Relaxed structures: Cmcm LaRh(010) on Cmcm TaB(010)

5 cells of LaRh(010) on 8 of TaB(010), with [10-2] along [101]; the film is strained by +1.9% and −0.4% in the plane and −1.1% along its normal. The learned potential PET-MAD placed the film on the substrate, for up to three pairs of terminations. DFT then relaxed up to 6 Å on each side of the interface, with the rest of the substrate held and the rest of the film rigid, and the same atoms of each slab alone.

The interface (48 B, 20 La, 20 Rh and 48 Ta atoms), relaxed in r2SCAN+rVV10:
136
Lattice="6.3006 6.5457 0 -6.3006 6.5457 0 0 0 35.84" pbc="T T F"
Ta -2.365 3.272 6.801
Ta 0.785 3.272 6.801
Ta -5.516 6.545 6.801
Ta -2.365 6.545 6.801
Ta 0.785 6.545 6.801
Ta 3.935 6.545 6.801
Ta -2.365 9.818 6.801
Ta 0.785 9.818 6.801
B -0.789 1.633 7.557
B -3.939 4.906 7.557
B -0.789 4.906 7.557
B 2.361 4.906 7.557
B -3.939 8.179 7.557
B -0.789 8.179 7.557
B 2.361 8.179 7.557
B -0.789 11.451 7.557
B 0.786 1.635 8.535
B -2.364 4.908 8.535
B 0.786 4.908 8.535
B 3.937 4.908 8.535
B -2.364 8.181 8.535
B 0.786 8.181 8.535
B 3.937 8.181 8.535
B 0.786 11.453 8.535
Ta -0.787 3.271 9.295
Ta 2.364 3.271 9.295
Ta -3.937 6.544 9.295
Ta -0.787 6.544 9.295
Ta 2.364 6.544 9.295
Ta 5.514 6.544 9.295
Ta -0.787 9.816 9.295
Ta 2.364 9.816 9.295
Ta 0.788 1.637 11.101
Ta -2.362 4.91 11.101
Ta 0.788 4.91 11.101
Ta 3.938 4.91 11.101
Ta -2.362 8.183 11.101
Ta 0.788 8.183 11.101
Ta 3.938 8.183 11.101
Ta 0.788 11.456 11.101
B -0.788 3.273 11.829
B 2.363 3.273 11.829
B -3.938 6.546 11.829
B -0.788 6.546 11.829
B 2.363 6.546 11.829
B 5.513 6.546 11.829
B -0.788 9.819 11.829
B 2.363 9.819 11.829
B -2.363 3.273 12.874
B 0.788 3.273 12.874
B -5.513 6.546 12.874
B -2.363 6.546 12.874
B 0.788 6.546 12.874
B 3.938 6.546 12.874
B -2.363 9.819 12.874
B 0.788 9.819 12.874
Ta -0.789 1.635 13.61
Ta -3.943 4.916 13.608
Ta -0.787 4.908 13.6
Ta 2.364 4.906 13.61
Ta -3.942 8.18 13.616
Ta -0.792 8.181 13.609
Ta 2.362 8.183 13.608
Ta -0.79 11.459 13.613
Ta -2.367 3.278 15.418
Ta 0.78 3.254 15.444
Ta -2.369 6.542 15.433
Ta 0.785 6.546 15.421
Ta 3.935 6.545 15.435
Ta -2.364 9.814 15.444
Ta 0.778 9.824 15.446
Ta -5.531 6.559 15.46
B -0.79 4.91 16.149
B -3.951 4.932 16.171
B 2.354 4.899 16.18
B -0.802 8.144 16.218
B -3.949 8.168 16.241
B 2.364 8.188 16.185
B -0.794 11.471 16.209
B -0.797 1.64 16.256
B -2.374 4.913 17.095
B 0.775 8.163 17.147
B 0.793 4.928 17.154
B 3.925 4.916 17.16
B -2.376 8.15 17.244
B 3.934 8.204 17.209
B 0.752 11.468 17.22
B 0.754 1.634 17.292
Ta 2.37 6.563 17.936
Ta -0.819 9.808 17.94
Ta 2.365 9.854 17.91
Ta 2.351 3.29 17.965
Ta -0.815 3.382 18.002
Ta -0.782 6.429 18.041
Ta -3.947 6.503 18.045
Ta 5.457 6.533 18.058
Rh 0.773 8.22 19.411
Rh 3.917 4.712 19.516
Rh -0.919 4.431 20.262
Rh -3.228 5.728 20.366
La 0.78 1.735 20.536
La -2.087 8.263 20.589
La 3.455 8.952 20.701
La 0.542 11.111 20.704
La 1.495 5.623 20.875
Rh 4.871 6.713 20.909
Rh 4.086 4.555 22.464
Rh -3.467 7.339 22.842
Rh -0.856 2.236 23.053
Rh 1.759 10.065 23.223
Rh 0.451 6.268 23.326
La -2.05 4.909 23.473
La 1.729 3.538 23.721
La -5.861 6.193 23.722
La -0.786 8.875 23.713
La 3.035 7.417 23.811
La -0.788 2.251 26.221
La 4.252 4.869 26.221
La 0.472 6.178 26.221
La -3.308 7.487 26.221
La 1.732 10.105 26.221
Rh 1.736 3.559 26.743
Rh -2.044 4.869 26.743
Rh -5.824 6.178 26.743
Rh 2.997 7.487 26.743
Rh -0.784 8.796 26.743
Rh 1.101 1.595 28.72
Rh -2.679 2.904 28.72
Rh 2.361 5.522 28.72
Rh -1.419 6.832 28.72
Rh -0.159 10.759 28.72
La -0.156 4.214 29.295
La -3.936 5.523 29.295
La 4.885 6.832 29.295
La 1.104 8.141 29.295
La -2.676 9.45 29.295

The strained slab of Cmcm LaRh(010) alone (20 La and 20 Rh atoms), relaxed in r2SCAN+rVV10:
40
Lattice="6.3006 6.5457 0 -6.3006 6.5457 0 0 0 21.6" pbc="T T F"
La 0.798 1.643 6.361
La 2.058 5.571 6.361
La -1.722 6.88 6.361
La 3.318 9.498 6.361
La -0.462 10.807 6.361
Rh -0.463 4.261 6.991
Rh -4.243 5.57 6.991
Rh 4.577 6.879 6.991
Rh 0.797 8.188 6.991
Rh -2.983 9.497 6.991
Rh -1.091 2.297 8.92
Rh 3.949 4.915 8.92
Rh 0.169 6.224 8.92
Rh -3.611 7.533 8.92
Rh 1.429 10.152 8.92
La 1.429 3.606 9.512
La -2.351 4.915 9.512
La 2.689 7.533 9.512
La -1.091 8.843 9.512
La 0.169 12.77 9.512
La -1.092 2.297 12.016
La 3.948 4.915 12.016
La 0.168 6.224 12.016
La -3.612 7.533 12.016
La 1.428 10.152 12.016
Rh 1.433 3.606 12.537
Rh -2.348 4.915 12.537
Rh 2.693 7.533 12.537
Rh -1.088 8.842 12.537
Rh 0.173 12.77 12.537
Rh 0.797 1.641 14.515
Rh 2.057 5.569 14.515
Rh -1.723 6.878 14.515
Rh 3.317 9.496 14.515
Rh -0.463 10.805 14.515
La -0.46 4.26 15.089
La -4.24 5.569 15.089
La 4.581 6.878 15.089
La 0.8 8.187 15.089
La -2.98 9.496 15.089

The interface (48 B, 20 La, 20 Rh and 48 Ta atoms), relaxed in r2SCAN+rVV10:
136
Lattice="6.3006 6.5457 0 -6.3006 6.5457 0 0 0 35.84" pbc="T T F"
B -2.359 3.272 6.766
B 0.791 3.272 6.766
B -5.51 6.545 6.766
B -2.359 6.545 6.766
B 0.791 6.545 6.766
B 3.941 6.545 6.766
B -2.36 9.818 6.766
B 0.791 9.818 6.766
Ta -0.784 1.635 7.141
Ta -3.935 4.908 7.141
Ta -0.784 4.908 7.141
Ta 2.366 4.908 7.141
Ta -3.935 8.181 7.141
Ta -0.784 8.181 7.141
Ta 2.366 8.181 7.141
Ta -0.784 11.454 7.141
Ta -2.362 3.272 9.045
Ta 0.788 3.272 9.045
Ta -5.512 6.545 9.045
Ta -2.362 6.545 9.045
Ta 0.788 6.545 9.045
Ta 3.939 6.545 9.045
Ta -2.362 9.817 9.045
Ta 0.788 9.817 9.045
B -0.788 1.635 9.723
B -3.938 4.908 9.723
B -0.788 4.908 9.723
B 2.363 4.908 9.723
B -3.938 8.181 9.723
B -0.788 8.181 9.723
B 2.363 8.181 9.723
B -0.788 11.454 9.723
B 0.787 1.636 10.806
B -2.363 4.909 10.806
B 0.787 4.909 10.806
B 3.938 4.909 10.806
B -2.363 8.182 10.806
B 0.787 8.182 10.806
B 3.938 8.182 10.806
B 0.787 11.455 10.806
Ta -0.788 3.273 11.525
Ta 2.363 3.273 11.525
Ta -3.938 6.546 11.525
Ta -0.788 6.546 11.525
Ta 2.363 6.546 11.525
Ta 5.513 6.546 11.525
Ta -0.788 9.819 11.525
Ta 2.363 9.819 11.525
Ta 0.788 1.642 13.329
Ta -2.357 4.913 13.33
Ta 0.787 4.906 13.334
Ta 3.943 4.906 13.328
Ta -2.358 8.182 13.332
Ta 0.782 8.178 13.323
Ta 3.944 8.186 13.323
Ta 0.784 11.459 13.323
B 2.364 6.536 14.038
B -3.937 6.553 14.046
B 2.364 9.827 14.025
B -0.787 3.281 14.068
B 2.364 3.272 14.053
B -0.785 6.539 14.073
B 5.515 6.552 14.055
B -0.785 9.816 14.06
B 3.945 6.552 15.147
B -2.357 3.282 15.155
B 0.797 3.277 15.161
B -2.358 6.543 15.166
B 0.791 6.54 15.156
B -5.517 6.553 15.155
B -2.353 9.815 15.161
B 0.778 9.823 15.161
Ta -3.948 4.913 15.808
Ta 2.376 4.909 15.837
Ta -3.932 8.181 15.848
Ta 2.357 8.192 15.77
Ta -0.789 11.462 15.849
Ta -0.778 1.658 15.856
Ta -0.781 4.91 15.894
Ta -0.779 8.167 15.862
Ta -2.41 3.264 17.725
Ta 0.812 3.252 17.687
Ta -5.493 6.545 17.673
Ta 0.833 6.547 17.714
Ta -2.373 6.554 17.71
Ta 3.936 6.589 17.692
Ta -2.342 9.818 17.68
Ta 0.796 9.838 17.74
B 2.351 8.182 18.035
B -3.927 4.91 18.139
B 2.388 4.905 18.232
B -3.917 8.19 18.197
B -0.793 1.639 18.293
B -0.761 8.157 18.287
B -0.811 11.461 18.273
B -0.799 4.886 18.506
Rh 3.813 5.148 19.94
Rh -0.589 6.579 19.946
Rh -0.935 3.033 19.95
Rh -4.331 7.958 20.215
La 6.122 6.409 20.649
La 2.473 7.993 20.625
La 1.286 4.299 20.726
La -2.95 5.185 20.687
La -1.522 9.154 20.737
Rh 1.044 10.162 22.21
Rh 0.164 7.483 22.402
Rh 3.922 6.402 22.604
Rh -0.903 4.579 22.801
Rh -4.573 6.358 22.815
Rh -3.615 9.185 22.899
La 0.177 1.923 23.59
La 1.625 5.7 23.818
La -2.137 7.066 23.807
La 2.993 9.63 23.764
La -0.995 11.011 23.788
La 2.845 3.124 26.267
La -0.935 4.433 26.267
La -4.715 5.742 26.267
La 4.105 7.051 26.267
La 0.325 8.361 26.267
Rh 0.33 1.815 26.789
Rh 1.59 5.742 26.789
Rh -2.191 7.051 26.789
Rh 2.85 9.669 26.789
Rh -0.931 10.978 26.789
Rh 0.954 3.777 28.766
Rh -2.826 5.087 28.766
Rh 5.994 6.396 28.766
Rh 2.214 7.705 28.766
Rh -1.566 9.014 28.766
La -1.563 2.469 29.341
La 3.477 5.087 29.341
La -0.303 6.396 29.341
La -4.083 7.705 29.341
La 0.957 10.324 29.341
